Relaxed structures: GaAs0.625Sb0.375/In0.5625Al0.0625Ga0.375As on In0.9375Al0.0625P(001)

Each layer is strained to the substrate's lattice, and an alloy is one quasirandom cell.

Bulk In0.5625Al0.0625Ga0.375As, strained in its (001) plane (1 Al, 16 As, 6 Ga and 9 In atoms), relaxed in r2SCAN+rVV10:
32
Lattice="8.2859 0 0 0 8.2859 0 0 0 11.8652" pbc="T T T"
In 4.179 0.039 0.691
In 8.244 0.045 0.695
Al 4.181 4.108 0.678
In 8.25 4.11 0.692
As 2.174 4.143 2.076
As 6.114 4.036 2.198
As 2.068 8.282 2.226
As 6.211 0.109 2.346
In 2.086 2.126 3.729
Ga 6.199 2.13 3.738
In 2.086 6.154 3.735
In 6.198 6.162 3.74
As 4.247 2.168 5.216
As 8.182 2.178 5.192
As 0 6.108 5.308
As 4.14 6.114 5.334
In 4.178 0.035 6.726
In 8.245 0.035 6.726
Ga 4.178 4.103 6.725
Ga 8.25 4.106 6.718
As 2.072 4.036 8.051
As 2.08 0.102 8.241
As 6.214 4.137 8.161
As 6.2 8.28 8.35
Ga 2.088 2.123 9.597
Ga 6.2 2.115 9.613
In 2.096 6.161 9.615
Ga 6.201 6.162 9.625
As 0.003 2.09 10.927
As 4.143 2.18 11.01
As 8.184 6.21 11.039
As 4.256 6.111 11.125

A superlattice of the two layers (2 Al, 41 As, 31 Ga, 15 In and 7 Sb atoms), relaxed in r2SCAN:
96
Lattice="8.2859 0 0 0 8.2859 0 0 0 35.1681" pbc="T T T"
Ga 4.157 0.015 0.839
Ga 8.27 0.044 0.762
Ga 8.268 4.103 0.827
Ga 4.156 4.131 0.873
As 2.045 0.037 2.15
As 6.24 0.016 2.183
As 2.051 4.113 2.211
As 6.232 4.129 2.244
Ga 1.989 6.243 3.51
Ga 6.298 6.241 3.548
Ga 2.061 2.048 3.601
Ga 6.224 2.046 3.608
As 0.002 2.041 4.984
As 4.141 2.023 4.981
Sb 4.134 6.246 5.022
As 0.009 6.256 4.973
Ga 0.003 4.148 6.273
Ga 0.003 0.011 6.434
Ga 4.14 4.016 6.387
Ga 4.141 0.111 6.544
As 2.037 0.047 7.885
As 6.249 0.046 7.882
Sb 2.033 4.113 7.894
Sb 6.253 4.115 7.889
Ga 2.068 6.327 9.299
Ga 6.219 6.327 9.299
Ga 1.958 1.975 9.417
Ga 6.328 1.976 9.417
As 0.002 2.018 10.902
Sb 4.141 2.033 10.88
Sb 0.001 6.254 10.882
Sb 4.142 6.258 10.874
Ga 0.003 4.038 12.318
Ga 0.003 0.092 12.423
Ga 4.141 4.143 12.413
Ga 4.141 0.004 12.496
As 6.246 4.116 13.742
As 2.058 0.026 13.831
As 6.23 0.033 13.815
As 2.042 4.122 13.757
Ga 1.985 6.2 15.141
Ga 6.307 6.202 15.101
Ga 2.085 2.093 15.206
Ga 6.201 2.094 15.199
As 8.283 2.066 16.521
As 4.147 2.158 16.607
Sb 4.167 6.132 16.612
As 8.268 6.221 16.552
In 8.259 0.023 18.148
In 8.262 4.122 18.108
In 4.164 0.096 18.223
Al 4.163 4.027 18.187
As 2.149 4.117 19.564
As 2.047 0 19.734
As 6.137 4.035 19.654
As 6.234 0.103 19.821
In 2.061 2.121 21.239
Ga 6.219 2.13 21.213
In 2.087 6.142 21.215
In 6.199 6.156 21.215
As 4.253 2.166 22.687
As 8.171 2.175 22.705
As -0.001 6.103 22.791
As 4.144 6.109 22.814
In 4.181 0.033 24.208
In 8.245 0.024 24.224
Ga 4.182 4.098 24.206
Ga 8.249 4.109 24.213
As 2.076 4.037 25.538
As 6.213 4.137 25.649
As 2.085 0.1 25.737
As 6.198 8.277 25.846
Ga 2.089 2.128 27.091
Ga 6.202 2.119 27.105
In 2.097 6.155 27.114
Ga 6.202 6.156 27.119
As 0.002 2.104 28.423
As 4.146 2.19 28.504
As 8.182 6.194 28.54
As 4.26 6.098 28.621
In 4.181 0.037 30.024
In 8.238 0.048 30.037
Al 4.183 4.107 30.059
In 8.245 4.106 30.087
As 2.18 4.145 31.467
As 2.071 8.278 31.545
As 6.104 4.026 31.605
As 6.203 0.114 31.681
In 2.103 2.093 33.077
Ga 6.177 2.093 33.13
In 2.088 6.187 33.095
In 6.196 6.193 33.098
As 8.203 2.099 34.541
As 4.221 2.081 34.633
As -0.001 6.192 34.664
As 4.142 6.208 34.705
